Relaxed structures: In0.0625Al0.25Ga0.6875As/In0.125Ga0.875As0.75P0.25 on In0.125Al0.875As(001)

Each layer is strained to the substrate's lattice, and an alloy is one quasirandom cell.

Bulk In0.0625Al0.25Ga0.6875As, strained in its (001) plane (4 Al, 16 As, 11 Ga and 1 In atoms), relaxed in r2SCAN+rVV10:
32
Lattice="8.0865 0 0 0 8.0865 0 0 0 11.2981" pbc="T T T"
Ga 4.045 4.042 0.701
Ga 8.085 4.043 0.704
In 4.044 8.084 0.709
Al 8.084 8.085 0.713
As 2.023 4.043 2.115
As 6.065 4.042 2.116
As 1.928 -0.001 2.201
As 6.157 0 2.203
Ga 2.008 2.041 3.554
Ga 6.078 2.041 3.554
Ga 2.008 6.044 3.555
Ga 6.079 6.044 3.555
As 4.044 2.022 4.945
As 4.043 6.065 4.947
As 8.085 2.032 4.967
As 0 6.054 4.969
Ga 0.001 4.041 6.35
Ga 4.043 4.042 6.349
Al 0.001 0.002 6.362
Al 4.043 0.002 6.359
As 2.009 4.047 7.741
As 6.078 4.044 7.74
As 2.021 0 7.766
As 6.065 0 7.765
Ga 2.005 2.043 9.153
Ga 6.082 2.04 9.155
Ga 6.081 6.047 9.158
Al 2.004 6.051 9.156
As 4.044 2.111 10.511
As 4.041 5.971 10.507
As 0 2.021 10.593
As 0.001 6.066 10.593

A superlattice of the two layers (5 Al, 43 As, 37 Ga, 6 In and 5 P atoms), relaxed in r2SCAN:
96
Lattice="8.0865 0 0 0 8.0865 0 0 0 33.7135" pbc="T T T"
Ga 4.065 4.108 0.726
In 4.061 8.017 0.723
Ga 8.065 4.067 0.804
Al 8.065 8.059 0.771
As 2.039 4.058 2.144
As 6.047 4.081 2.189
As 1.939 8.079 2.212
As 6.146 8.059 2.256
Ga 2.022 2.041 3.562
Ga 6.064 2.043 3.57
Ga 2.011 6.051 3.584
Ga 6.074 6.053 3.633
As 0.001 2.034 4.965
As 4.041 2.022 4.967
As 0.011 6.058 5.005
As 4.031 6.07 4.989
Al 0.005 0.012 6.372
Al 4.038 0.008 6.375
Ga 0.005 4.036 6.363
Ga 4.039 4.04 6.369
As 6.078 4.043 7.747
As 2.022 0.003 7.77
As 6.064 0.004 7.761
As 2.009 4.045 7.755
Ga 2.009 2.038 9.148
Ga 6.078 2.036 9.15
Al 2.008 6.056 9.153
Ga 6.079 6.055 9.151
As 4.041 2.106 10.504
As 4.041 5.978 10.508
As 0.003 2.01 10.567
As 0.003 6.081 10.573
Ga 0.002 4.04 11.938
Al 0.001 0.005 11.998
In 4.038 0.004 12.012
Ga 4.041 4.038 11.985
As 6.092 4.031 13.349
As 1.993 4.039 13.369
As 1.917 0.007 13.503
As 6.166 0.017 13.484
Ga 1.975 2.064 14.839
Ga 6.109 2.068 14.827
Ga 1.979 6.026 14.818
Ga 6.1 6.026 14.769
As 4.065 5.973 16.105
As 4.048 2.122 16.151
As 8.054 6.041 16.236
As 8.079 2.043 16.306
Ga 4.068 4.069 17.616
In 4.077 8.073 17.615
Ga 8.065 4.077 17.685
Ga 8.053 8.051 17.656
As 2.043 4.152 18.994
As 6.049 4.056 19.093
As 1.941 7.973 19.058
As 6.143 8.079 19.185
In 2.007 2.034 20.474
Ga 6.079 2.05 20.524
Ga 2.056 6.049 20.531
Ga 6.034 6.04 20.556
As 0.012 6.041 21.92
P 4.035 6.054 21.886
As 4.119 2.027 21.957
As 8.012 2.037 22.001
Ga 4.053 8.026 23.245
Ga 4.015 4.099 23.284
Ga 8.075 8.064 23.323
Ga 0.039 4.058 23.353
P 2.038 4.051 24.646
As 6.058 4.061 24.661
As 2.05 8.079 24.666
As 6.034 8.066 24.686
Ga 6.022 2.038 26.045
Ga 2.067 2.081 26.005
Ga 2.059 6.006 26.014
Ga 6.024 6.048 26.053
P 4.036 2.118 27.347
P 4.044 5.969 27.331
As 0.01 2.016 27.409
As 8.08 6.065 27.382
Ga 4.06 4.056 28.721
In 4.049 8.077 28.739
Ga 8.074 4.063 28.774
Ga 8.082 8.059 28.811
As 2.029 4.131 30.099
As 6.065 4.047 30.174
As 1.949 7.979 30.24
As 6.136 8.08 30.295
In 1.991 2.058 31.636
Ga 6.096 2.061 31.623
Ga 6.047 6.02 31.648
Ga 2.042 6.005 31.655
P 4.047 5.961 32.954
As 4.144 2.117 33.052
As 8.084 6.039 33.063
As 7.987 2.037 33.165
